Relaxed crystal structures

AuGaSiF6 (R3m), relaxed in r2SCAN:
{"group": "R3m", "cell": {"a": 7.947, "c": 7.997}, "sites": [["Au", "3a", 0, 0, 0], ["Ga", "3a", 0, 0, 0.2832], ["Si", "3a", 0, 0, 0.615], ["F", "9b", 0.1007, 0.8993, 0.7234], ["F", "9b", 0.2366, 0.7634, 0.1334]]}

AuGaSiF6 (P-421m), relaxed in r2SCAN:
{"group": "P-42_1m", "cell": {"a": 5.092, "c": 22.34}, "sites": [["Au", "4e", 0.3036, 0.8036, 0.023], ["Ga", "4e", 0.2573, 0.7573, 0.1294], ["F", "4d", 0, 0, 0.1594], ["F", "2c", 0, 0.5, 0.1514], ["F", "2c", 0, 0.5, 0.8344], ["Si", "2c", 0, 0.5, 0.3036], ["Si", "2c", 0, 0.5, 0.5654], ["F", "4e", 0.1784, 0.6784, 0.2638], ["F", "4e", 0.3216, 0.8216, 0.6567], ["F", "4e", 0.178, 0.678, 0.5256], ["F", "4e", 0.3219, 0.8219, 0.3947]]}

AuGaSiF6 (P3), relaxed in r2SCAN:
{"group": "P3", "cell": {"a": 4.891, "c": 52.759}, "sites": [["Ga", "1c", "2/3", "1/3", 0.962], ["Au", "3d", 0.331, -0.0038, 0.0016], ["Au", "1a", 0, 0, 0.05], ["Ga", "1b", "1/3", "2/3", 0.0563], ["Au", "1c", "2/3", "1/3", 0.0527], ["Au", "3d", 0.6633, -0.0007, 0.1017], ["Ga", "1a", 0, 0, 0.1402], ["F", "3d", 0.0362, 0.3327, 0.1625], ["Ga", "1b", "1/3", "2/3", 0.1824], ["F", "3d", 0.6248, -0.004, 0.2043], ["Ga", "1c", "2/3", "1/3", 0.2239], ["F", "3d", 0.7038, 0.6621, 0.246], ["Ga", "1a", 0, 0, 0.2654], ["F", "3d", 0.2956, 0.3265, 0.2878], ["Ga", "1b", "1/3", "2/3", 0.3068], ["F", "3d", 0.3477, -0.0185, 0.3305], ["Ga", "1c", "2/3", "1/3", 0.3461], ["F", "1c", "2/3", "1/3", 0.3788], ["F", "3d", 0.6894, -0.0196, 0.4212], ["Si", "1a", 0, 0, 0.4116], ["F", "1a", 0, 0, 0.3818], ["F", "3d", 0.6384, 0.6733, 0.4706], ["Si", "1b", "1/3", "2/3", 0.48], ["F", "1b", "1/3", "2/3", 0.5097], ["F", "3d", 0.3613, 0.3259, 0.5585], ["Si", "1c", "2/3", "1/3", 0.549], ["F", "1c", "2/3", "1/3", 0.5193], ["F", "3d", 0.3054, 0.0073, 0.6077], ["Si", "1a", 0, 0, 0.6172], ["F", "1a", 0, 0, 0.6469], ["F", "3d", 0.028, 0.6592, 0.6957], ["Si", "1b", "1/3", "2/3", 0.6861], ["F", "1b", "1/3", "2/3", 0.6564], ["F", "3d", 0.972, 0.3406, 0.7449], ["Si", "1c", "2/3", "1/3", 0.7544], ["F", "1c", "2/3", "1/3", 0.7841], ["F", "3d", 0.6946, -0.0076, 0.8329], ["Si", "1a", 0, 0, 0.8233], ["F", "1a", 0, 0, 0.7936], ["F", "3d", 0.637, 0.6703, 0.8821], ["Si", "1b", "1/3", "2/3", 0.8916], ["F", "1b", "1/3", "2/3", 0.9213]]}

AuGaSiF6 (P-1), relaxed in r2SCAN:
{"group": "P-1", "cell": {"a": 4.894, "b": 4.886, "c": 10.698, "alpha": 95.87, "beta": 90.56, "gamma": 90.04}, "sites": [["Au", "2i", 0.2509, 0.1292, 0.0311], ["Ga", "2i", 0.2522, 0.1757, 0.2502], ["Si", "2i", 0.7513, 0.7037, 0.3268], ["F", "2i", 0.0448, 0.9013, 0.3319], ["F", "2i", 0.5559, -0.0006, 0.3318], ["F", "2i", 0.4567, 0.5094, 0.3153], ["F", "2i", 0.9438, 0.4081, 0.3151], ["F", "2i", 0.753, 0.693, 0.1704], ["F", "2i", 0.7508, 0.7162, 0.4777]]}

AuGaSiF6 (P2), relaxed in r2SCAN:
{"group": "P2", "cell": {"a": 5.353, "b": 43.11, "c": 5.04, "beta": 89.76}, "sites": [["Au", "2e", 0.3748, 0.0035, 0.7488], ["Au", "2e", 0.1246, 1.004, 0.2539], ["Ga", "1a", 0, 0.0551, 0], ["Au", "2e", 0.3851, 0.0664, 0.2517], ["Au", "2e", 0.8104, 0.1013, 0.3158], ["Ga", "1a", 0, 0.1372, 0], ["Ga", "1d", 0.5, 0.1381, 0.5], ["F", "1a", 0, 0.1828, 0], ["F", "1d", 0.5, 0.1841, 0.5], ["Ga", "1a", 0, 0.2269, 0], ["Ga", "1d", 0.5, 0.2273, 0.5], ["F", "2e", 0.3045, 0.2274, 0.1889], ["F", "2e", 0.8065, 0.2275, 0.3104], ["F", "1a", 0, 0.271, 0], ["F", "1d", 0.5, 0.271, 0.5], ["Ga", "1a", 0, 0.3145, 0], ["Ga", "1d", 0.5, 0.3144, 0.5], ["F", "2e", 0.1968, 0.3149, 0.3091], ["F", "2e", 0.6954, 0.3149, 0.1912], ["F", "1a", 0, 0.3582, 0], ["F", "1d", 0.5, 0.3586, 0.5], ["Ga", "1a", 0, 0.4013, 0], ["Si", "1d", 0.5, 0.3997, 0.5], ["F", "2e", 0.2407, 0.3963, 0.2996], ["F", "2e", 0.6944, 0.3963, 0.2293], ["F", "1a", 0, 0.441, 0], ["F", "1d", 0.5, 0.4363, 0.5], ["Si", "1b", 0, 0.5153, 0.5], ["F", "2e", 0.1843, 0.4946, 0.6598], ["F", "2e", 0.152, 0.5362, 0.3036], ["Si", "1c", 0.5, 0.5805, 0], ["F", "2e", 0.658, 0.56, 0.1911], ["F", "2e", 0.323, 0.6015, 0.1699], ["Si", "1b", 0, 0.6461, 0.5], ["F", "2e", 0.174, 0.6256, 0.6744], ["F", "2e", 0.1631, 0.6671, 0.315], ["Si", "1c", 0.5, 0.7114, 0], ["F", "2e", 0.6657, 0.6909, 0.1835], ["F", "2e", 0.3296, 0.7324, 0.1774], ["Si", "1b", 0, 0.7768, 0.5], ["F", "2e", 0.1687, 0.7563, 0.6803], ["F", "2e", 0.1683, 0.7978, 0.3204], ["Si", "1c", 0.5, 0.8423, 0], ["F", "2e", 0.6704, 0.8218, 0.1786], ["F", "2e", 0.3341, 0.8633, 0.1824], ["Si", "1b", 0, 0.9077, 0.5], ["F", "2e", 0.1638, 0.8873, 0.6865], ["F", "2e", 0.1734, 0.9289, 0.327]]}

AuGaSiF6 (P3), relaxed in r2SCAN:
{"group": "P3", "cell": {"a": 4.916, "c": 52.194}, "sites": [["F", "1c", "2/3", "1/3", 0.9325], ["Ga", "1c", "2/3", "1/3", 0.9658], ["Au", "3d", 0.3255, -0.01, 0.0014], ["Au", "1a", 0, 0, 0.0477], ["Ga", "1b", "1/3", "2/3", 0.0525], ["Au", "1c", "2/3", "1/3", 0.0532], ["Au", "3d", 0.6662, -0.0013, 0.1002], ["Ga", "1a", 0, 0, 0.1397], ["F", "3d", 0.0443, 0.3378, 0.1602], ["Ga", "1b", "1/3", "2/3", 0.1822], ["F", "3d", 0.6241, 0.003, 0.2023], ["Ga", "1c", "2/3", "1/3", 0.2241], ["F", "3d", 0.7124, 0.6697, 0.2442], ["Ga", "1a", 0, 0, 0.266], ["F", "3d", 0.2931, 0.3361, 0.286], ["Ga", "1b", "1/3", "2/3", 0.3077], ["F", "3d", 0.3621, -0.008, 0.3285], ["Ga", "1c", "2/3", "1/3", 0.3503], ["F", "3d", 0.6973, -0.0048, 0.4244], ["Si", "1a", 0, 0, 0.4149], ["F", "1a", 0, 0, 0.3848], ["F", "3d", 0.6375, 0.6749, 0.4742], ["Si", "1b", "1/3", "2/3", 0.4838], ["F", "1b", "1/3", "2/3", 0.5138], ["F", "3d", 0.3625, 0.3256, 0.5629], ["Si", "1c", "2/3", "1/3", 0.5533], ["F", "1c", "2/3", "1/3", 0.5233], ["F", "3d", 0.3041, 0.0081, 0.6126], ["Si", "1a", 0, 0, 0.6223], ["F", "1a", 0, 0, 0.6523], ["F", "3d", 0.0292, 0.6589, 0.7013], ["Si", "1b", "1/3", "2/3", 0.6918], ["F", "1b", "1/3", "2/3", 0.6617], ["F", "3d", 0.9707, 0.3415, 0.7511], ["Si", "1c", "2/3", "1/3", 0.7607], ["F", "1c", "2/3", "1/3", 0.7907], ["F", "3d", 0.6962, -0.007, 0.8398], ["Si", "1a", 0, 0, 0.8302], ["F", "1a", 0, 0, 0.8002], ["F", "3d", 0.6431, 0.688, 0.8897], ["Si", "1b", "1/3", "2/3", 0.8994], ["F", "1b", "1/3", "2/3", 0.9296]]}

AuGaSiF6 (P1), relaxed in r2SCAN:
{"group": "P1", "cell": {"a": 4.963, "b": 4.796, "c": 55.299, "alpha": 93.73, "beta": 88.72, "gamma": 121.19}, "sites": [["F", "1a", 0.69, 0.35, 0.9366], ["Ga", "1a", 0.8458, 0.346, 0.9645], ["Au", "1a", 0.4033, 0.7354, -0.0193], ["Au", "1a", 0.0387, 0.0095, -0.0173], ["Au", "1a", 0.6267, 0.4002, 0.0057], ["Au", "1a", 0.1489, -0.0945, 0.0352], ["Ga", "1a", 0.4314, 0.5804, 0.0445], ["Au", "1a", 0.811, 0.2298, 0.0463], ["Au", "1a", 0.7868, 0.8355, 0.0853], ["Au", "1a", 0.1185, 0.5093, 0.0928], ["Au", "1a", 0.4536, 0.182, 0.0919], ["Ga", "1a", 0.1034, -0.1031, 0.1277], ["F", "1a", 0.1393, 0.2543, 0.1473], ["F", "1a", 0.7568, 0.6175, 0.1466], ["F", "1a", 0.4055, 0.8879, 0.1477], ["Ga", "1a", 0.4414, 0.6055, 0.1683], ["F", "1a", 0.7452, -0.038, 0.1875], ["F", "1a", 1.1145, 0.5906, 0.1871], ["F", "1a", 0.4897, 0.3268, 0.1874], ["Ga", "1a", 0.7882, 0.3152, 0.2082], ["F", "1a", 0.8344, 0.6734, 0.2273], ["F", "1a", 0.4532, 0.0363, 0.2275], ["F", "1a", 1.0916, 0.3014, 0.227], ["Ga", "1a", 0.1326, 0.0264, 0.2481], ["F", "1a", 0.4378, 0.3853, 0.2671], ["F", "1a", 0.8061, 1.0145, 0.2669], ["F", "1a", 0.1752, 0.7452, 0.2675], ["Ga", "1a", 0.4788, 0.7375, 0.2879], ["F", "1a", 0.5094, 1.086, 0.3076], ["F", "1a", 0.155, 0.4482, 0.3077], ["F", "1a", 0.7831, 0.7367, 0.3076], ["Ga", "1a", 0.829, 0.4495, 0.3285], ["Si", "1a", 0.3094, 0.7821, 0.3948], ["F", "1a", 0.4688, 0.7508, 0.3709], ["F", "1a", 0.5167, 0.8145, 0.4169], ["F", "1a", 0.2792, 0.0902, 0.3944], ["F", "1a", -0.0266, 0.4728, 0.3965], ["Si", "1a", 0.8517, 0.8762, 0.4658], ["F", "1a", 0.0314, 0.855, 0.4429], ["F", "1a", 0.0417, 0.8985, 0.4887], ["F", "1a", 0.824, 0.1857, 0.4655], ["F", "1a", 0.5147, 0.5655, 0.4659], ["Si", "1a", 0.3717, 0.943, 0.5369], ["F", "1a", 0.5493, 0.9231, 0.5138], ["F", "1a", 0.5632, 0.9629, 0.5597], ["F", "1a", 0.3449, 0.2532, 0.5369], ["F", "1a", 0.0346, 0.6325, 0.537], ["Si", "1a", 0.8915, 1.0053, 0.608], ["F", "1a", 0.0697, 0.9855, 0.5849], ["F", "1a", 0.0823, 1.0249, 0.6308], ["F", "1a", 0.8647, 0.3155, 0.608], ["F", "1a", 0.5543, 0.6948, 0.608], ["Si", "1a", 0.4107, 1.0668, 0.6791], ["F", "1a", 0.5887, 1.0471, 0.656], ["F", "1a", 0.6017, 1.0863, 0.7019], ["F", "1a", 0.3839, 0.377, 0.6791], ["F", "1a", 0.0735, 0.7563, 0.6791], ["Si", "1a", 0.9294, 1.128, 0.7502], ["F", "1a", 0.108, 1.1083, 0.7271], ["F", "1a", 0.1198, 1.1476, 0.773], ["F", "1a", 0.9027, 0.4383, 0.7501], ["F", "1a", 0.5923, 0.8175, 0.7502], ["Si", "1a", 0.4513, 1.1914, 0.8213], ["F", "1a", 0.6263, 1.1703, 0.7981], ["F", "1a", 0.6451, 1.2115, 0.8439], ["F", "1a", 0.114, -0.1186, 0.8216], ["F", "1a", 0.4248, 0.5018, 0.8214], ["Si", "1a", 0.9716, 1.2704, 0.8922], ["F", "1a", 0.1567, 1.2422, 0.8699], ["F", "1a", 0.156, 1.2948, 0.9156], ["F", "1a", 0.6345, -0.0402, 0.8921], ["F", "1a", 0.9509, 0.5826, 0.8907]]}

AuGaSiF6 (P1), relaxed in r2SCAN:
{"group": "P1", "cell": {"a": 5.044, "b": 4.831, "c": 54.376, "alpha": 89.75, "beta": 88.61, "gamma": 121.15}, "sites": [["Au", "1a", 0.03, 0, 0.04], ["Ga", "1a", 0.1363, 0.5693, 0.0568], ["Au", "1a", 0.6018, 0.1466, 0.0421], ["Ga", "1a", 0.5254, 0.5756, 0.0222], ["F", "1a", 0.4151, 0.5855, 0.9922], ["Au", "1a", 0.4776, 0.9065, 0.0957], ["Au", "1a", 0.805, 0.5649, 0.0972], ["Au", "1a", 0.1536, 0.2386, 0.0966], ["Ga", "1a", 0.7902, 0.9074, 0.134], ["F", "1a", 0.8274, 0.2449, 0.1545], ["F", "1a", 0.4402, 0.6144, 0.1542], ["F", "1a", 0.0786, 0.873, 0.1543], ["Ga", "1a", 0.111, 0.5761, 0.175], ["F", "1a", 0.3955, -0.0895, 0.1949], ["F", "1a", 0.7764, 0.5374, 0.1945], ["F", "1a", 0.153, 0.284, 0.1951], ["Ga", "1a", 0.4368, 0.2447, 0.2153], ["F", "1a", 0.4796, 0.5807, 0.2352], ["F", "1a", 0.0947, -0.0475, 0.2354], ["F", "1a", 0.7223, 0.2055, 0.2348], ["Ga", "1a", 0.7615, -0.0861, 0.2555], ["F", "1a", 0.046, 0.2495, 0.2753], ["F", "1a", 0.4274, -0.1248, 0.2752], ["F", "1a", 0.8001, 0.6203, 0.2758], ["Ga", "1a", 0.0862, 0.583, 0.2958], ["F", "1a", 0.123, -0.0832, 0.3158], ["F", "1a", 0.7474, 0.2845, 0.3162], ["F", "1a", 0.3697, 0.5466, 0.316], ["Ga", "1a", 0.414, 0.2514, 0.3367], ["Au", "1a", 0.4099, -0.0958, 0.3735], ["Au", "1a", 0.7457, 0.5766, 0.3734], ["Au", "1a", 0.0675, 0.2395, 0.3736], ["Si", "1a", 0.1843, 0.2257, 0.4521], ["F", "1a", 0.376, 0.231, 0.4289], ["F", "1a", 0.3527, 0.2182, 0.4756], ["F", "1a", 0.1591, 0.5346, 0.4517], ["F", "1a", 0.8516, 0.9195, 0.4517], ["Si", "1a", 0.6602, 0.2073, 0.5238], ["F", "1a", 0.846, 0.2122, 0.5002], ["F", "1a", 0.8369, 0.2008, 0.5468], ["F", "1a", 0.6366, 0.5169, 0.5239], ["F", "1a", 0.3283, 0.8998, 0.5239], ["Si", "1a", 0.1423, 0.1908, 0.5954], ["F", "1a", 0.3299, 0.1956, 0.5719], ["F", "1a", 0.3173, 0.1844, 0.6185], ["F", "1a", 0.1186, 0.5004, 0.5953], ["F", "1a", 0.8104, 0.8834, 0.5954], ["Si", "1a", 0.6236, 0.1752, 0.667], ["F", "1a", 0.8107, 0.1797, 0.6435], ["F", "1a", 0.799, 0.1691, 0.6901], ["F", "1a", 0.6, 0.4849, 0.6669], ["F", "1a", 0.2917, 0.8678, 0.6671], ["Si", "1a", 0.1065, 0.1616, 0.7386], ["F", "1a", 0.2928, 0.1655, 0.7151], ["F", "1a", 0.2827, 0.156, 0.7616], ["F", "1a", 0.083, 0.4713, 0.7385], ["F", "1a", 0.7745, 0.8543, 0.7387], ["Si", "1a", 0.5902, 0.1528, 0.8102], ["F", "1a", 0.7778, 0.1546, 0.7868], ["F", "1a", 0.7646, 0.1486, 0.8334], ["F", "1a", 0.5674, 0.4629, 0.8098], ["F", "1a", 0.2581, 0.8456, 0.8103], ["Si", "1a", 0.0913, 0.1655, 0.8819], ["F", "1a", 0.2634, 0.1564, 0.8578], ["F", "1a", 0.2792, 0.1674, 0.9043], ["F", "1a", 0.0711, 0.4772, 0.8813], ["F", "1a", 0.7576, 0.8609, 0.8834], ["Si", "1a", 0.6269, 0.302, 0.9523], ["F", "1a", 0.8176, 0.2444, 0.932], ["F", "1a", 0.7892, 0.3496, 0.9774], ["F", "1a", 0.6187, 0.6085, 0.9446], ["F", "1a", 0.2907, 1.0031, 0.955]]}

AuGaSiF6 (P21/c), relaxed in r2SCAN:
{"group": "P2_1/c", "cell": {"a": 28.981, "b": 7.021, "c": 5.721, "beta": 93.77}, "sites": [["Au", "4e", 0.0256, 0.0687, 0.187], ["Au", "4e", 0.0492, 0.6986, 0.0347], ["Ga", "4e", 0.0754, 0.1536, 0.5692], ["Ga", "4e", 0.4994, 0.5003, 0.7495], ["Si", "4e", 0.206, 0.0055, 0.7661], ["Si", "4e", 0.3315, 0.5107, 0.834], ["F", "4e", 0.1152, 0.2033, 0.8544], ["F", "4e", 0.1667, 0.5091, 0.0659], ["F", "4e", 0.1902, 0.5963, 0.4895], ["F", "4e", 0.2178, 0.2183, 0.822], ["F", "4e", 0.25, 0.5945, 0.1798], ["F", "4e", 0.2864, 0.4983, 0.6699], ["F", "4e", 0.3277, 0.1316, 0.542], ["F", "4e", 0.3373, 0.7166, 0.9358], ["F", "4e", 0.3747, 0.0398, 0.1986], ["F", "4e", 0.4593, 0.5567, 0.9883], ["F", "4e", 0.4594, 0.5576, 0.4846], ["F", "4e", 0.4771, 0.2504, 0.2424]]}
